Relaxed crystal structures

NdSeS (Immm), relaxed in r2SCAN+rVV10:
{"group": "Immm", "cell": {"a": 4.184, "b": 5.535, "c": 13.485}, "sites": [["Nd", "4i", 0, 0, 0.3459], ["Se", "4g", 0, 0.2838, 0], ["S", "4j", 0.5, 0, 0.2116]]}

B5PSe2S2 (P3m1), relaxed in r2SCAN+rVV10:
{"group": "P3m1", "cell": {"a": 3.169, "c": 16.471}, "sites": [["Se", "1b", "1/3", "2/3", 0], ["B", "1a", 0, 0, 0.057], ["B", "1a", 0, 0, 0.1594], ["S", "1c", "2/3", "1/3", 0.2088], ["Se", "1a", 0, 0, 0.4206], ["B", "1c", "2/3", "1/3", 0.4782], ["B", "1c", "2/3", "1/3", 0.5822], ["P", "1b", "1/3", "2/3", 0.6214], ["B", "1b", "1/3", "2/3", 0.7385], ["S", "1a", 0, 0, 0.7875]]}

B2SeS (P3m1), relaxed in r2SCAN+rVV10:
{"group": "P3m1", "cell": {"a": 3.158, "c": 7.033}, "sites": [["B", "1a", 0, 0, 0.1209], ["B", "1a", 0, 0, 0.8812], ["S", "1c", "2/3", "1/3", 0.237], ["Se", "1b", "1/3", "2/3", 0.7474]]}

B5PSe2S2 (P3m1), relaxed in r2SCAN:
{"group": "P3m1", "cell": {"a": 3.174, "c": 17.024}, "sites": [["S", "1b", "1/3", "2/3", 0], ["B", "1a", 0, 0, 0.0479], ["B", "1a", 0, 0, 0.147], ["Se", "1c", "2/3", "1/3", 0.202], ["S", "1a", 0, 0, 0.4233], ["B", "1c", "2/3", "1/3", 0.4717], ["B", "1c", "2/3", "1/3", 0.5726], ["P", "1b", "1/3", "2/3", 0.6107], ["B", "1b", "1/3", "2/3", 0.7237], ["Se", "1a", 0, 0, 0.7787]]}
